Relaxed structures: Ge/In0.5625Al0.4375As0.375P0.625 on Ge(110)

Each layer is strained to the substrate's lattice, and an alloy is one quasirandom cell.

Bulk In0.5625Al0.4375As0.375P0.625, strained in its (110) plane (7 Al, 6 As, 9 In and 10 P atoms), relaxed in r2SCAN+rVV10:
32
Lattice="7.9903 0 0 0 11.3 0 0 0 8.2785" pbc="T T T"
In 7.979 0.043 1.033
P 2.11 4.29 1.024
Al 4.01 5.648 1.03
In 4.014 0.094 1.08
P 5.864 4.201 1.13
In 7.963 5.636 1.108
As 5.979 9.744 1.122
As 2.017 9.771 1.125
As 7.895 1.565 3.116
In 2.085 2.931 3.138
Al 5.905 2.931 3.14
As 3.993 7.005 3.12
P 4.099 1.438 3.238
Al 2.043 8.474 3.182
Al 5.948 8.464 3.184
As 0.001 7.139 3.25
Al 4.011 0.011 5.131
P 5.971 4.312 5.072
Al 7.969 5.597 5.133
P 2.122 9.897 5.071
P 5.87 9.875 5.077
P 2.009 4.399 5.175
Al 4.009 5.645 5.185
In 7.98 11.27 5.157
P 3.998 1.303 7.119
As 7.98 6.932 7.137
P -0.001 1.42 7.218
In 2.035 2.882 7.198
In 5.956 2.889 7.201
P 4.013 6.819 7.238
In 2.083 8.433 7.164
In 5.914 8.444 7.162

A superlattice of the two layers (14 Al, 12 As, 64 Ge, 18 In and 20 P atoms), relaxed in r2SCAN:
128
Lattice="7.9903 0 0 0 11.3 0 0 0 32.5377" pbc="T T T"
Ge 0.002 0.078 1.012
Ge 3.993 0.088 0.971
Ge 2.01 4.31 1.028
Ge 5.981 4.31 1
Ge 0.001 5.688 1.034
Ge 3.995 5.719 0.994
Ge 2.003 9.978 0.981
Ge 5.987 9.989 1
Ge 0.002 1.555 2.975
Ge 3.993 1.557 2.952
Ge 2 2.962 3.039
Ge 5.99 2.96 3.019
Ge 0 7.206 2.962
Ge 3.996 7.215 2.95
Ge 1.997 8.62 3.003
Ge 5.994 8.621 3.01
Ge 0 0.136 4.975
Ge 3.996 0.129 4.955
Ge 1.998 4.379 5.018
Ge 5.993 4.376 5.009
Ge 0 5.791 4.968
Ge 3.996 5.789 4.957
Ge 1.996 10.019 5.006
Ge 5.994 10.02 5.01
Ge 0 1.557 6.972
Ge 3.995 1.552 6.961
Ge 2 2.969 7.01
Ge 5.991 2.969 7.011
Ge 3.997 7.195 6.972
Ge 7.989 7.199 6.972
Ge 1.999 8.609 7.006
Ge 5.992 8.61 7.006
Ge 0 0.137 8.964
Ge 3.996 0.14 8.964
Ge 1.999 4.378 9.009
Ge 5.992 4.373 9.021
Ge -0.001 5.79 8.971
Ge 3.997 5.793 8.985
Ge 1.999 10.027 9.005
Ge 5.992 10.027 9.001
Ge 0.002 1.534 10.966
Ge 3.994 1.543 10.969
Ge 5.996 2.95 11.025
Ge 1.996 2.951 10.998
Ge -0.001 7.21 10.961
Ge 3.997 7.216 10.981
Ge 1.996 8.626 11.019
Ge 5.995 8.628 11.012
Ge 0.003 5.789 12.939
Ge 3.992 0.15 12.976
Ge 0.003 0.154 12.982
Ge 2.002 4.39 12.976
Ge 5.99 4.393 13.016
Ge 3.994 5.795 12.967
Ge 2.003 10.029 13.044
Ge 5.988 10.043 13.026
Ge 7.984 7.15 14.944
Ge 5.967 8.501 14.938
Ge 3.994 1.532 14.981
Ge 0.003 1.566 14.969
Ge 5.975 2.948 15.01
Ge 2.015 2.952 14.956
Ge 4.008 7.058 15.047
Ge 2.028 8.494 14.976
P 2.086 4.201 16.947
Al 4.014 5.562 17.035
In 7.956 5.616 17.032
In 7.979 11.271 16.995
In 4.017 0.018 17.089
P 5.888 4.105 17.088
As 5.986 9.639 17.09
As 2.013 9.672 17.118
As 7.895 1.429 19.126
In 2.08 2.801 19.075
Al 5.912 2.795 19.111
As 3.991 6.861 19.147
Al 2.038 8.325 19.162
Al 5.953 8.314 19.151
P 4.099 1.318 19.267
As 0.002 6.994 19.26
P 5.971 4.177 21.044
P 5.869 9.742 21.034
P 2.125 9.766 21.036
P 2.009 4.255 21.134
Al 7.971 5.454 21.132
Al 4.012 11.18 21.139
Al 4.008 5.5 21.194
In 7.981 11.134 21.161
P 3.998 1.161 23.128
As 7.98 6.792 23.131
In 2.08 8.298 23.127
In 5.917 8.309 23.123
P 7.989 1.276 23.224
In 2.033 2.739 23.164
In 5.957 2.745 23.17
P 4.012 6.688 23.229
P 2.107 4.151 25.267
Al 4.008 5.504 25.288
In 7.978 11.208 25.325
P 5.865 4.063 25.369
In 7.963 5.5 25.385
As 2.015 9.631 25.367
As 5.98 9.601 25.367
In 4.015 11.252 25.366
As 7.894 1.439 27.408
In 2.085 2.804 27.387
Al 5.905 2.804 27.378
As 3.99 6.855 27.376
Al 2.043 8.324 27.41
Al 5.946 8.31 27.419
P 4.1 1.314 27.517
As 0.002 6.994 27.539
P 5.971 4.175 29.303
P 5.87 9.726 29.29
P 2.121 9.766 29.264
P 2.008 4.252 29.44
Al 4.006 5.505 29.448
Al 7.97 5.453 29.429
In 7.976 11.111 29.426
Al 4.015 11.158 29.391
P 3.998 1.162 31.398
In 5.968 2.765 31.436
P 4.003 6.81 31.441
As 7.983 6.847 31.432
In 2.06 8.425 31.428
P 7.988 1.242 31.524
In 2.022 2.754 31.487
In 5.932 8.429 31.465
